Relaxed structures from a DFT study of the fcc Ir(111) / 12.1 Si atoms per nm² / fcc Ir(111) junction

They can include metastable forms and reference structures, such as a clean host or a free molecule. Learned potentials proposed many of the starting structures, and made any amorphous part.

The stack (Ir90Si7), relaxed in r2SCAN under constraints:
97
Lattice="8.1564 0 0 -4.0782 7.0637 0 0 0 35" pbc="T T F"
Ir 0 1.57 6.5
Ir 2.719 1.57 6.5
Ir 5.438 1.57 6.5
Ir -1.359 3.924 6.5
Ir 1.359 3.924 6.5
Ir 4.078 3.924 6.5
Ir -2.719 6.279 6.5
Ir 0 6.279 6.5
Ir 2.719 6.279 6.5
Ir 1.359 0.785 8.72
Ir 4.078 0.785 8.72
Ir 6.797 0.785 8.72
Ir 0 3.139 8.72
Ir 2.719 3.139 8.72
Ir 5.438 3.139 8.72
Ir -1.359 5.494 8.72
Ir 1.359 5.494 8.72
Ir 4.078 5.494 8.72
Ir 1.355 2.354 10.918
Ir 4.075 2.353 10.91
Ir 6.796 2.354 10.918
Ir -0.003 4.707 10.913
Ir 2.714 4.708 10.917
Ir 5.436 4.709 10.918
Ir -1.362 7.06 10.918
Ir 1.356 7.06 10.917
Ir 4.075 7.062 10.914
Ir -0.003 1.569 13.125
Ir 2.705 1.562 13.117
Ir 5.444 1.561 13.116
Ir -1.354 3.927 13.127
Ir 1.347 3.927 13.126
Ir 4.074 3.934 13.116
Ir -2.721 6.276 13.125
Ir -0.004 6.267 13.126
Ir 2.713 6.276 13.124
Ir 1.362 0.786 15.399
Ir 4.076 0.815 15.383
Ir 6.791 0.785 15.398
Ir 2.744 3.122 15.383
Ir 5.406 3.121 15.382
Ir 4.075 5.489 15.398
Ir -0.003 3.128 15.503
Ir -1.371 5.497 15.502
Ir 1.364 5.497 15.503
Si -0.004 1.519 17.293
Si 4.076 2.353 17.293
Si -1.541 3.819 17.293
Si 1.533 3.819 17.293
Si -2.765 6.301 17.293
Si 2.758 6.301 17.293
Si -0.004 6.482 17.293
Ir -0.003 3.128 19.083
Ir -1.371 5.497 19.083
Ir 1.364 5.497 19.083
Ir 1.362 0.786 19.187
Ir 4.076 0.815 19.203
Ir 6.791 0.785 19.188
Ir 2.744 3.122 19.203
Ir 5.406 3.121 19.203
Ir 4.075 5.489 19.188
Ir -0.003 1.569 21.461
Ir 2.705 1.562 21.469
Ir 5.444 1.561 21.47
Ir -1.354 3.927 21.459
Ir 1.347 3.927 21.46
Ir 4.074 3.934 21.47
Ir -2.721 6.276 21.461
Ir -0.004 6.266 21.46
Ir 2.713 6.275 21.462
Ir 1.355 2.354 23.668
Ir 4.075 2.353 23.676
Ir 6.796 2.354 23.668
Ir -0.003 4.707 23.672
Ir 2.714 4.708 23.668
Ir 5.436 4.708 23.668
Ir -1.362 7.06 23.668
Ir 1.356 7.06 23.668
Ir 4.075 7.062 23.671
Ir 1.36 0.785 25.866
Ir 4.078 0.785 25.866
Ir 6.797 0.785 25.866
Ir 0 3.139 25.866
Ir 2.719 3.139 25.866
Ir 5.438 3.139 25.866
Ir -1.359 5.494 25.866
Ir 1.36 5.494 25.866
Ir 4.078 5.494 25.866
Ir 0 1.57 28.085
Ir 2.719 1.57 28.085
Ir 5.438 1.57 28.085
Ir -1.359 3.924 28.085
Ir 1.36 3.924 28.085
Ir 4.078 3.924 28.085
Ir -2.719 6.279 28.085
Ir 0 6.279 28.085
Ir 2.719 6.279 28.085

The stack (Ir90Si7), relaxed in r2SCAN under constraints:
97
Lattice="8.1564 0 0 -4.0782 7.0637 0 0 0 35" pbc="T T F"
Ir 0 1.57 6.5
Ir 2.719 1.57 6.5
Ir 5.438 1.57 6.5
Ir -1.359 3.924 6.5
Ir 1.359 3.924 6.5
Ir 4.078 3.924 6.5
Ir -2.719 6.279 6.5
Ir 0 6.279 6.5
Ir 2.719 6.279 6.5
Ir 1.359 0.785 8.72
Ir 4.078 0.785 8.72
Ir 6.797 0.785 8.72
Ir 0 3.139 8.72
Ir 2.719 3.139 8.72
Ir 5.438 3.139 8.72
Ir -1.359 5.494 8.72
Ir 1.359 5.494 8.72
Ir 4.078 5.494 8.72
Ir 2.711 0.001 10.907
Ir 5.44 0.002 10.907
Ir 8.154 0.002 10.923
Ir 1.353 2.351 10.923
Ir 4.075 2.356 10.916
Ir 6.798 2.351 10.923
Ir -0.003 4.702 10.907
Ir 2.719 4.705 10.916
Ir 5.431 4.705 10.915
Ir -0.004 1.567 13.131
Ir 2.721 1.566 13.125
Ir 5.428 1.567 13.125
Ir -1.365 3.928 13.124
Ir 1.357 3.928 13.125
Ir 4.075 3.922 13.131
Ir -2.718 6.272 13.124
Ir -0.004 6.277 13.09
Ir 2.712 6.272 13.125
Ir 1.349 0.787 15.406
Ir 4.075 0.765 15.376
Ir 6.8 0.787 15.407
Ir -0.003 3.129 15.406
Ir -1.347 5.501 15.376
Ir 1.341 5.502 15.376
Ir 2.705 3.131 15.519
Ir 5.445 3.132 15.52
Ir 4.075 5.505 15.52
Si 0 0.049 17.313
Si 4.078 2.145 17.304
Si -1.317 2.329 17.313
Si 1.316 2.329 17.313
Si -2.538 4.813 17.304
Si 2.537 4.813 17.304
Si -0.001 6.278 17.274
Ir 2.713 3.135 19.095
Ir 5.446 3.135 19.096
Ir 4.079 5.502 19.095
Ir 4.079 0.75 19.206
Ir 1.364 0.782 19.2
Ir 6.79 0.78 19.199
Ir 0 3.144 19.2
Ir -1.328 5.512 19.206
Ir 1.33 5.511 19.206
Ir 2.711 0.006 21.477
Ir 5.449 0.006 21.477
Ir -1.36 2.355 21.471
Ir 1.362 2.356 21.471
Ir 4.079 2.363 21.466
Ir 0.002 4.698 21.477
Ir 2.728 4.705 21.466
Ir 5.431 4.705 21.465
Ir -4.077 7.062 21.471
Ir 0.001 1.569 23.68
Ir 2.72 1.571 23.677
Ir 5.438 1.571 23.677
Ir -1.361 3.923 23.676
Ir 1.362 3.923 23.677
Ir 4.079 3.924 23.679
Ir -2.72 6.277 23.676
Ir 0 6.278 23.685
Ir 2.721 6.277 23.677
Ir 1.357 0.783 25.874
Ir 4.076 0.783 25.874
Ir 6.795 0.783 25.874
Ir -0.002 3.137 25.874
Ir 2.716 3.137 25.874
Ir 5.435 3.137 25.874
Ir -1.362 5.492 25.874
Ir 1.357 5.492 25.874
Ir 4.076 5.492 25.874
Ir 1.357 2.352 28.094
Ir 4.076 2.352 28.094
Ir 6.795 2.352 28.094
Ir -0.002 4.707 28.094
Ir 2.716 4.707 28.094
Ir 5.435 4.707 28.094
Ir -1.362 7.062 28.094
Ir 1.357 7.062 28.094
Ir 4.076 7.062 28.094

The stack (Ir90Si7), relaxed in r2SCAN under constraints:
97
Lattice="8.1564 0 0 -4.0782 7.0637 0 0 0 35" pbc="T T F"
Ir 0 1.57 6.5
Ir 2.719 1.57 6.5
Ir 5.438 1.57 6.5
Ir -1.359 3.924 6.5
Ir 1.359 3.924 6.5
Ir 4.078 3.924 6.5
Ir -2.719 6.279 6.5
Ir 0 6.279 6.5
Ir 2.719 6.279 6.5
Ir 1.359 0.785 8.72
Ir 4.078 0.785 8.72
Ir 6.797 0.785 8.72
Ir 0 3.139 8.72
Ir 2.719 3.139 8.72
Ir 5.438 3.139 8.72
Ir -1.359 5.494 8.72
Ir 1.359 5.494 8.72
Ir 4.078 5.494 8.72
Ir 1.358 2.354 10.918
Ir 4.073 2.354 10.917
Ir 6.794 2.353 10.909
Ir -0.001 4.708 10.918
Ir 2.715 4.707 10.915
Ir 5.433 4.708 10.917
Ir -1.363 7.062 10.914
Ir 1.356 7.06 10.917
Ir 4.075 7.06 10.917
Ir 0.006 1.561 13.117
Ir 2.715 1.57 13.124
Ir 5.424 1.562 13.117
Ir -1.364 3.933 13.117
Ir 1.364 3.927 13.129
Ir 4.067 3.927 13.128
Ir -2.724 6.276 13.123
Ir -0.002 6.276 13.123
Ir 2.715 6.268 13.128
Ir 1.352 0.786 15.394
Ir 4.082 0.787 15.395
Ir 6.794 0.818 15.388
Ir -0.034 3.12 15.389
Ir 5.465 3.121 15.388
Ir -1.362 5.487 15.394
Ir 2.715 3.129 15.499
Ir 1.349 5.496 15.498
Ir 4.082 5.496 15.499
Si 2.716 1.518 17.281
Si 6.796 2.353 17.32
Si 1.177 3.818 17.29
Si 4.257 3.818 17.291
Si -2.678 6.302 17.281
Si -0.045 6.302 17.281
Si 2.717 6.487 17.291
Ir 2.72 3.127 19.075
Ir 1.349 5.5 19.074
Ir 4.09 5.5 19.075
Ir 1.367 0.78 19.188
Ir 4.073 0.781 19.187
Ir 6.797 0.803 19.218
Ir -0.015 3.13 19.218
Ir 5.454 3.13 19.218
Ir -1.359 5.502 19.188
Ir 2.72 0 21.463
Ir 5.444 0.001 21.469
Ir 8.152 0.001 21.469
Ir -1.358 2.355 21.504
Ir 1.356 2.36 21.47
Ir 4.083 2.359 21.469
Ir 0.004 4.703 21.47
Ir 2.72 4.709 21.463
Ir 5.437 4.704 21.469
Ir 0.005 1.567 23.687
Ir 2.719 1.565 23.671
Ir 5.433 1.566 23.687
Ir -1.359 3.93 23.687
Ir 1.364 3.926 23.679
Ir 4.076 3.926 23.678
Ir -2.715 6.281 23.671
Ir -0.003 6.28 23.671
Ir 2.72 6.275 23.678
Ir 1.357 0.783 25.874
Ir 4.076 0.783 25.874
Ir 6.795 0.783 25.874
Ir -0.002 3.137 25.874
Ir 2.716 3.137 25.874
Ir 5.435 3.137 25.874
Ir -1.362 5.492 25.874
Ir 1.357 5.492 25.874
Ir 4.076 5.492 25.874
Ir 1.357 2.353 28.094
Ir 4.076 2.353 28.094
Ir 6.795 2.353 28.094
Ir -0.002 4.707 28.094
Ir 2.716 4.707 28.094
Ir 5.435 4.707 28.094
Ir -1.362 7.062 28.094
Ir 1.357 7.062 28.094
Ir 4.076 7.062 28.094

The stack (Ir90Si7), relaxed in r2SCAN under constraints:
97
Lattice="8.1564 0 0 -4.0782 7.0637 0 0 0 35" pbc="T T F"
Ir 0 1.57 6.5
Ir 2.719 1.57 6.5
Ir 5.438 1.57 6.5
Ir -1.359 3.924 6.5
Ir 1.359 3.924 6.5
Ir 4.078 3.924 6.5
Ir -2.719 6.279 6.5
Ir 0 6.279 6.5
Ir 2.719 6.279 6.5
Ir 1.359 0.785 8.72
Ir 4.078 0.785 8.72
Ir 6.797 0.785 8.72
Ir 0 3.139 8.72
Ir 2.719 3.139 8.72
Ir 5.438 3.139 8.72
Ir -1.359 5.494 8.72
Ir 1.359 5.494 8.72
Ir 4.078 5.494 8.72
Ir 6.794 2.348 10.918
Ir 1.356 2.353 10.909
Ir 4.076 2.353 10.909
Ir 0.001 4.71 10.919
Ir 2.716 4.706 10.922
Ir 5.431 4.71 10.918
Ir -1.362 7.061 10.909
Ir 1.355 7.062 10.922
Ir 4.076 7.063 10.922
Ir -0.004 1.562 13.116
Ir 2.715 1.568 13.133
Ir 5.434 1.561 13.117
Ir -1.363 3.922 13.134
Ir 1.361 3.924 13.116
Ir 4.069 3.926 13.117
Ir -2.727 6.28 13.116
Ir 0.001 6.28 13.116
Ir 2.716 6.277 13.136
Ir 1.383 0.798 15.412
Ir 4.052 0.797 15.411
Ir -0.012 3.142 15.386
Ir 2.716 3.11 15.411
Ir 5.443 3.143 15.386
Ir -1.363 5.482 15.386
Ir 6.795 0.806 15.487
Ir 1.337 5.481 15.486
Ir 4.095 5.481 15.487
Si 0.069 1.638 17.285
Si 5.362 1.638 17.285
Si 1.331 3.824 17.285
Si 4.099 3.824 17.285
Si -2.625 6.304 17.285
Si -0.1 6.304 17.285
Si 2.715 6.276 17.285
Ir 6.795 0.806 19.084
Ir 1.337 5.481 19.085
Ir 4.095 5.481 19.084
Ir 1.383 0.798 19.158
Ir 4.052 0.797 19.159
Ir -0.012 3.142 19.185
Ir 2.716 3.11 19.159
Ir 5.443 3.143 19.185
Ir -1.363 5.482 19.185
Ir 2.715 1.567 21.437
Ir -1.363 3.922 21.436
Ir 2.716 6.277 21.435
Ir -0.004 1.562 21.455
Ir 5.434 1.561 21.454
Ir 1.361 3.924 21.454
Ir 4.069 3.926 21.454
Ir -2.727 6.28 21.455
Ir 0.001 6.28 21.454
Ir 2.716 4.706 23.649
Ir 1.356 7.062 23.649
Ir 4.076 7.062 23.649
Ir 6.794 2.348 23.652
Ir 1.356 2.353 23.661
Ir 4.076 2.353 23.661
Ir 0.001 4.71 23.652
Ir 5.431 4.71 23.652
Ir -1.362 7.061 23.661
Ir 1.36 0.785 25.85
Ir 4.078 0.785 25.85
Ir 6.797 0.785 25.85
Ir 0 3.139 25.85
Ir 2.719 3.139 25.85
Ir 5.438 3.139 25.85
Ir -1.359 5.494 25.85
Ir 1.36 5.494 25.85
Ir 4.078 5.494 25.85
Ir 0 1.57 28.07
Ir 2.719 1.57 28.07
Ir 5.438 1.57 28.07
Ir -1.359 3.924 28.07
Ir 1.36 3.924 28.07
Ir 4.078 3.924 28.07
Ir -2.719 6.279 28.07
Ir 0 6.279 28.07
Ir 2.719 6.279 28.07

The stack (Ir89Si7), relaxed in r2SCAN under constraints:
96
Lattice="8.1564 0 0 -4.0782 7.0637 0 0 0 35" pbc="T T F"
Ir 0 1.57 6.5
Ir 2.719 1.57 6.5
Ir 5.438 1.57 6.5
Ir -1.359 3.924 6.5
Ir 1.359 3.924 6.5
Ir 4.078 3.924 6.5
Ir -2.719 6.279 6.5
Ir 0 6.279 6.5
Ir 2.719 6.279 6.5
Ir 1.359 0.785 8.72
Ir 4.078 0.785 8.72
Ir 6.797 0.785 8.72
Ir 0 3.139 8.72
Ir 2.719 3.139 8.72
Ir 5.438 3.139 8.72
Ir -1.359 5.494 8.72
Ir 1.359 5.494 8.72
Ir 4.078 5.494 8.72
Ir 1.351 2.35 10.913
Ir -1.362 2.36 10.917
Ir 4.082 2.35 10.912
Ir -0.002 4.708 10.922
Ir 2.717 4.715 10.912
Ir 5.435 4.707 10.922
Ir -4.075 7.059 10.917
Ir -1.362 7.062 10.922
Ir 1.35 7.058 10.917
Ir -0.018 1.559 13.128
Ir 2.715 1.567 13.109
Ir 5.449 1.558 13.128
Ir -1.363 3.923 13.139
Ir 1.355 3.923 13.109
Ir 4.077 3.923 13.109
Ir -2.722 6.276 13.139
Ir -0.003 6.277 13.138
Ir 2.715 6.295 13.128
Ir 2.716 3.138 15.252
Ir 1.378 0.809 15.393
Ir 4.053 0.807 15.394
Ir 0.03 3.144 15.393
Ir 5.402 3.144 15.392
Ir 1.366 5.462 15.394
Ir 4.064 5.461 15.392
Ir 6.795 0.783 15.563
Ir -1.364 5.491 15.607
Si 2.716 0.22 17.308
Si 0.173 1.669 17.297
Si 5.261 1.669 17.297
Si 0.189 4.597 17.308
Si 5.242 4.596 17.309
Si 2.716 6.076 17.297
Ir -1.362 5.492 19.036
Ir 6.797 0.785 19.056
Ir 1.379 0.826 19.205
Ir 4.056 0.824 19.204
Ir 0.048 3.135 19.204
Ir 5.389 3.134 19.206
Ir 1.382 5.457 19.205
Ir 4.048 5.453 19.205
Si 2.717 3.138 19.556
Ir -0.019 1.559 21.469
Ir 2.717 1.561 21.488
Ir 5.453 1.557 21.468
Ir -1.363 3.927 21.463
Ir 1.351 3.927 21.488
Ir 4.083 3.927 21.491
Ir -2.718 6.274 21.464
Ir -0.007 6.275 21.464
Ir 2.715 6.299 21.468
Ir -1.362 2.362 23.685
Ir 1.354 2.351 23.682
Ir 4.08 2.352 23.683
Ir -2.711 4.714 23.705
Ir -0.011 4.714 23.707
Ir 2.717 4.712 23.684
Ir -4.073 7.058 23.685
Ir -1.361 7.051 23.707
Ir 1.35 7.058 23.685
Ir 1.359 0.785 25.886
Ir 4.078 0.785 25.886
Ir 6.797 0.785 25.886
Ir 0 3.139 25.886
Ir 2.719 3.139 25.886
Ir 5.438 3.139 25.886
Ir -1.359 5.494 25.886
Ir 1.359 5.494 25.886
Ir 4.078 5.494 25.886
Ir 0 1.57 28.106
Ir 2.719 1.57 28.106
Ir 5.438 1.57 28.106
Ir -1.359 3.924 28.106
Ir 1.359 3.924 28.106
Ir 4.078 3.924 28.106
Ir -2.719 6.279 28.106
Ir 0 6.279 28.106
Ir 2.719 6.279 28.106

The stack (Ir89Si7), relaxed in r2SCAN under constraints:
96
Lattice="8.1564 0 0 -4.0782 7.0637 0 0 0 35" pbc="T T F"
Ir 0 1.57 6.5
Ir 2.719 1.57 6.5
Ir 5.438 1.57 6.5
Ir -1.359 3.924 6.5
Ir 1.359 3.924 6.5
Ir 4.078 3.924 6.5
Ir -2.719 6.279 6.5
Ir 0 6.279 6.5
Ir 2.719 6.279 6.5
Ir 1.359 0.785 8.72
Ir 4.078 0.785 8.72
Ir 6.797 0.785 8.72
Ir 0 3.139 8.72
Ir 2.719 3.139 8.72
Ir 5.438 3.139 8.72
Ir -1.359 5.494 8.72
Ir 1.359 5.494 8.72
Ir 4.078 5.494 8.72
Ir 5.435 0.007 10.921
Ir 1.358 2.357 10.922
Ir 4.087 2.359 10.901
Ir 6.785 2.359 10.899
Ir -0.01 4.704 10.921
Ir 2.724 4.704 10.921
Ir 5.436 4.697 10.899
Ir -1.358 7.061 10.923
Ir 4.073 7.061 10.924
Ir -0.008 1.573 13.118
Ir 2.723 1.573 13.115
Ir 5.434 1.573 13.143
Ir -1.367 3.92 13.142
Ir 1.356 3.945 13.138
Ir 4.079 3.92 13.142
Ir -2.721 6.27 13.118
Ir 0.016 6.266 13.138
Ir 2.7 6.268 13.138
Si 1.357 0.784 15.05
Ir 4.026 0.779 15.401
Ir 6.846 0.78 15.402
Ir 0.023 3.102 15.401
Ir 2.69 3.101 15.4
Ir -1.381 5.531 15.401
Ir 4.098 5.535 15.401
Ir 1.359 5.495 15.55
Ir 5.435 3.137 15.57
Si -1.17 2.242 17.298
Si 3.882 2.241 17.298
Si 1.357 3.722 17.309
Si -2.721 4.928 17.298
Si -0.177 6.378 17.309
Si 2.892 6.378 17.309
Ir 5.433 3.136 18.999
Ir 1.357 5.492 19.043
Ir 4.042 0.789 19.214
Ir 6.827 0.789 19.214
Ir 0.006 3.107 19.212
Ir 2.704 3.106 19.214
Ir -1.384 5.516 19.213
Ir 4.097 5.518 19.214
Ir 1.357 0.783 19.354
Ir -0.004 1.568 21.497
Ir 2.717 1.568 21.497
Ir 5.434 1.568 21.467
Ir -1.362 3.922 21.468
Ir 1.355 3.94 21.478
Ir 4.075 3.922 21.467
Ir -2.722 6.276 21.497
Ir 0.012 6.267 21.478
Ir 2.7 6.268 21.478
Ir 5.435 0.005 23.689
Ir 1.358 2.36 23.694
Ir 4.075 2.353 23.683
Ir 6.795 2.353 23.684
Ir -0.009 4.703 23.689
Ir 2.722 4.704 23.689
Ir 5.435 4.708 23.684
Ir -1.356 7.059 23.694
Ir 4.07 7.059 23.693
Ir 1.359 0.785 25.886
Ir 4.078 0.785 25.886
Ir 6.797 0.785 25.886
Ir 0 3.139 25.886
Ir 2.719 3.139 25.886
Ir 5.438 3.139 25.886
Ir -1.359 5.494 25.886
Ir 1.359 5.494 25.886
Ir 4.078 5.494 25.886
Ir 0 1.569 28.106
Ir 2.719 1.569 28.106
Ir 5.438 1.569 28.106
Ir -1.359 3.924 28.106
Ir 1.359 3.924 28.106
Ir 4.078 3.924 28.106
Ir -2.719 6.279 28.106
Ir 0 6.279 28.106
Ir 2.719 6.279 28.106

The stack (Ir91Si7), relaxed in r2SCAN under constraints:
98
Lattice="8.1564 0 0 -4.0782 7.0637 0 0 0 35" pbc="T T F"
Ir 0 1.57 6.5
Ir 2.719 1.57 6.5
Ir 5.438 1.57 6.5
Ir -1.359 3.924 6.5
Ir 1.359 3.924 6.5
Ir 4.078 3.924 6.5
Ir -2.719 6.279 6.5
Ir 0 6.279 6.5
Ir 2.719 6.279 6.5
Ir 1.359 0.785 8.72
Ir 4.078 0.785 8.72
Ir 6.797 0.785 8.72
Ir 0 3.139 8.72
Ir 2.719 3.139 8.72
Ir 5.438 3.139 8.72
Ir -1.359 5.494 8.72
Ir 1.359 5.494 8.72
Ir 4.078 5.494 8.72
Ir 1.36 2.357 10.903
Ir 4.081 2.358 10.907
Ir 6.788 2.356 10.916
Ir -0.001 4.71 10.926
Ir 2.717 4.709 10.919
Ir 5.432 4.706 10.911
Ir -1.359 7.059 10.911
Ir 1.357 7.06 10.919
Ir 4.074 7.056 10.907
Ir -0.008 1.563 13.089
Ir 2.735 1.574 13.122
Ir 5.434 1.566 13.131
Ir -1.373 3.934 13.131
Ir 1.356 3.941 13.127
Ir 4.078 3.934 13.135
Ir -2.722 6.267 13.118
Ir -0.002 6.275 13.143
Ir 2.708 6.273 13.144
Ir 1.384 0.792 15.238
Ir -0.008 3.146 15.306
Ir 4.059 0.783 15.418
Ir 6.767 0.763 15.388
Ir 2.718 3.125 15.411
Ir 5.428 3.122 15.527
Ir -1.375 5.511 15.533
Ir 4.077 5.505 15.55
Ir 1.354 5.473 15.571
Ir 0.177 1.563 17.381
Si 5.368 1.555 17.38
Si 1.396 3.677 17.375
Si -1.322 3.844 17.369
Si 4.015 3.82 17.382
Si 2.758 6.331 17.392
Si -0.064 6.354 17.379
Si -2.683 6.505 17.385
Ir -0.004 4.671 19.213
Ir 2.701 4.662 19.227
Ir 5.429 4.703 19.19
Ir 1.348 7.052 19.233
Ir 4.055 2.327 19.341
Ir -1.361 7.05 19.349
Ir 6.764 2.347 19.374
Ir 4.07 7.03 19.449
Ir 1.381 2.32 19.526
Ir 2.737 1.538 21.64
Ir 5.436 1.544 21.629
Ir -1.367 3.902 21.617
Ir 1.361 3.907 21.644
Ir 4.081 3.9 21.616
Ir -2.719 6.234 21.633
Ir 0.003 6.241 21.626
Ir 2.708 6.24 21.628
Ir -0.006 1.549 21.671
Ir 6.789 0.755 23.843
Ir 2.72 3.117 23.849
Ir 5.436 3.114 23.841
Ir -1.362 5.466 23.84
Ir 1.353 5.47 23.849
Ir 4.076 5.465 23.834
Ir 1.36 0.755 23.859
Ir 4.081 0.753 23.853
Ir -0.003 3.119 23.853
Ir 1.355 2.326 26.04
Ir 4.073 2.326 26.04
Ir 6.792 2.326 26.04
Ir -0.005 4.681 26.04
Ir 2.714 4.681 26.04
Ir 5.433 4.681 26.04
Ir -1.364 7.035 26.04
Ir 1.355 7.035 26.04
Ir 4.073 7.035 26.04
Ir -0.005 1.542 28.26
Ir 2.714 1.542 28.26
Ir 5.433 1.542 28.26
Ir -1.364 3.896 28.26
Ir 1.355 3.896 28.26
Ir 4.073 3.896 28.26
Ir -2.724 6.251 28.26
Ir -0.005 6.251 28.26
Ir 2.714 6.251 28.26

The stack (Ir92Si7), relaxed in r2SCAN under constraints:
99
Lattice="8.1564 0 0 -4.0782 7.0637 0 0 0 35" pbc="T T F"
Ir 0 1.57 6.5
Ir 2.719 1.57 6.5
Ir 5.438 1.57 6.5
Ir -1.359 3.924 6.5
Ir 1.359 3.924 6.5
Ir 4.078 3.924 6.5
Ir -2.719 6.279 6.5
Ir 0 6.279 6.5
Ir 2.719 6.279 6.5
Ir 1.359 0.785 8.72
Ir 4.078 0.785 8.72
Ir 6.797 0.785 8.72
Ir 0 3.139 8.72
Ir 2.719 3.139 8.72
Ir 5.438 3.139 8.72
Ir -1.359 5.494 8.72
Ir 1.359 5.494 8.72
Ir 4.078 5.494 8.72
Ir 1.357 2.356 10.907
Ir 4.083 2.362 10.904
Ir 6.788 2.358 10.915
Ir -2.715 4.708 10.915
Ir -0.006 4.709 10.923
Ir 2.715 4.705 10.922
Ir -1.359 7.057 10.913
Ir 1.356 7.059 10.92
Ir 4.072 7.055 10.908
Ir -0.007 1.563 13.097
Ir 2.725 1.568 13.091
Ir 5.433 1.565 13.129
Ir -1.367 3.934 13.148
Ir 1.348 3.947 13.135
Ir 4.088 3.937 13.127
Ir -2.721 6.266 13.129
Ir 2.711 6.273 13.139
Ir -0.004 6.273 13.153
Ir 1.373 0.791 15.26
Ir 6.777 0.762 15.316
Ir 2.726 3.156 15.277
Ir 4.105 0.767 15.406
Ir -0.011 3.14 15.418
Ir 5.436 3.116 15.592
Ir -1.373 5.508 15.601
Ir 1.367 5.466 15.617
Ir 4.083 5.493 15.594
Ir 0.007 1.402 17.437
Si 5.427 1.543 17.44
Ir 2.689 1.677 17.442
Si 1.325 3.731 17.42
Si -1.343 3.842 17.442
Si 4.026 3.847 17.435
Si -0.037 6.307 17.437
Si 2.75 6.3 17.444
Si -2.705 6.416 17.459
Ir -0.007 4.641 19.278
Ir 2.693 4.655 19.284
Ir 5.41 4.682 19.262
Ir 1.34 7.032 19.287
Ir 6.75 2.318 19.473
Ir -1.369 7.008 19.464
Ir 1.325 2.293 19.618
Ir 4.078 2.323 19.56
Ir 4.05 6.992 19.604
Ir 5.421 1.52 21.749
Ir -1.377 3.875 21.726
Ir 1.341 3.882 21.75
Ir 4.065 3.875 21.739
Ir -2.728 6.201 21.744
Ir -0.014 6.214 21.731
Ir -0.027 1.516 21.788
Ir 2.705 1.522 21.782
Ir 2.688 6.211 21.752
Ir 1.341 0.728 23.971
Ir 4.066 0.726 23.964
Ir 6.771 0.723 23.974
Ir -0.021 3.091 23.966
Ir 2.704 3.093 23.97
Ir 5.42 3.089 23.959
Ir -1.374 5.438 23.956
Ir 1.335 5.44 23.964
Ir 4.061 5.442 23.957
Ir 1.338 2.299 26.159
Ir 4.057 2.299 26.159
Ir 6.776 2.299 26.159
Ir -0.021 4.654 26.159
Ir 2.698 4.654 26.159
Ir 5.417 4.654 26.159
Ir -1.38 7.008 26.159
Ir 1.338 7.008 26.159
Ir 4.057 7.008 26.159
Ir -0.021 1.514 28.378
Ir 2.698 1.514 28.378
Ir 5.417 1.514 28.378
Ir -1.38 3.869 28.378
Ir 1.338 3.869 28.378
Ir 4.057 3.869 28.378
Ir -2.74 6.224 28.378
Ir -0.021 6.224 28.378
Ir 2.698 6.224 28.378

The stack (Ir90Si7), relaxed in r2SCAN under constraints:
97
Lattice="8.1564 0 0 -4.0782 7.0637 0 0 0 35" pbc="T T F"
Ir 0 1.57 6.5
Ir 2.719 1.57 6.5
Ir 5.438 1.57 6.5
Ir -1.359 3.924 6.5
Ir 1.359 3.924 6.5
Ir 4.078 3.924 6.5
Ir -2.719 6.279 6.5
Ir 0 6.279 6.5
Ir 2.719 6.279 6.5
Ir 1.359 0.785 8.72
Ir 4.078 0.785 8.72
Ir 6.797 0.785 8.72
Ir 0 3.139 8.72
Ir 2.719 3.139 8.72
Ir 5.438 3.139 8.72
Ir -1.359 5.494 8.72
Ir 1.359 5.494 8.72
Ir 4.078 5.494 8.72
Ir 2.711 0.001 10.907
Ir 5.44 0.002 10.908
Ir 8.154 0.002 10.924
Ir 1.353 2.351 10.924
Ir 4.075 2.356 10.916
Ir 6.798 2.351 10.924
Ir -0.003 4.702 10.907
Ir 2.719 4.706 10.916
Ir 5.431 4.705 10.915
Ir -0.003 1.568 13.13
Ir 2.722 1.566 13.124
Ir 5.428 1.567 13.124
Ir -1.366 3.929 13.124
Ir 1.358 3.929 13.124
Ir 4.075 3.922 13.129
Ir -2.718 6.271 13.124
Ir -0.004 6.277 13.092
Ir 2.711 6.272 13.124
Ir 1.349 0.787 15.401
Ir 4.076 0.761 15.381
Ir 6.801 0.787 15.401
Ir -0.003 3.13 15.401
Ir -1.343 5.503 15.382
Ir 1.338 5.504 15.381
Ir 2.706 3.132 15.52
Ir 5.444 3.132 15.52
Ir 4.075 5.503 15.52
Si -0.002 0.051 17.305
Si 4.076 2.136 17.305
Si -1.317 2.327 17.305
Si 1.312 2.327 17.305
Si -2.534 4.816 17.305
Si 2.528 4.816 17.305
Si -0.002 6.278 17.305
Ir 2.706 3.132 19.09
Ir 5.444 3.132 19.089
Ir 4.075 5.503 19.089
Ir 1.349 0.787 19.208
Ir 4.076 0.761 19.228
Ir 6.801 0.787 19.208
Ir -0.003 3.129 19.208
Ir -1.343 5.503 19.227
Ir 1.338 5.503 19.228
Ir -0.003 1.568 21.479
Ir 2.722 1.566 21.485
Ir 5.428 1.567 21.485
Ir -1.366 3.929 21.485
Ir 1.358 3.928 21.485
Ir 4.075 3.922 21.48
Ir -2.718 6.271 21.485
Ir -0.004 6.276 21.517
Ir 2.711 6.271 21.485
Ir 2.711 0.001 23.702
Ir 5.44 0.001 23.701
Ir 8.154 0.002 23.685
Ir 1.353 2.351 23.685
Ir 4.075 2.356 23.693
Ir 6.798 2.351 23.685
Ir -0.003 4.702 23.702
Ir 2.719 4.705 23.693
Ir 5.431 4.705 23.694
Ir 1.359 0.785 25.889
Ir 4.078 0.785 25.889
Ir 6.797 0.785 25.889
Ir 0 3.139 25.889
Ir 2.719 3.139 25.889
Ir 5.438 3.139 25.889
Ir -1.359 5.494 25.889
Ir 1.359 5.494 25.889
Ir 4.078 5.494 25.889
Ir 0 1.57 28.109
Ir 2.719 1.57 28.109
Ir 5.438 1.57 28.109
Ir -1.359 3.924 28.109
Ir 1.359 3.924 28.109
Ir 4.078 3.924 28.109
Ir -2.719 6.279 28.109
Ir 0 6.279 28.109
Ir 2.719 6.279 28.109
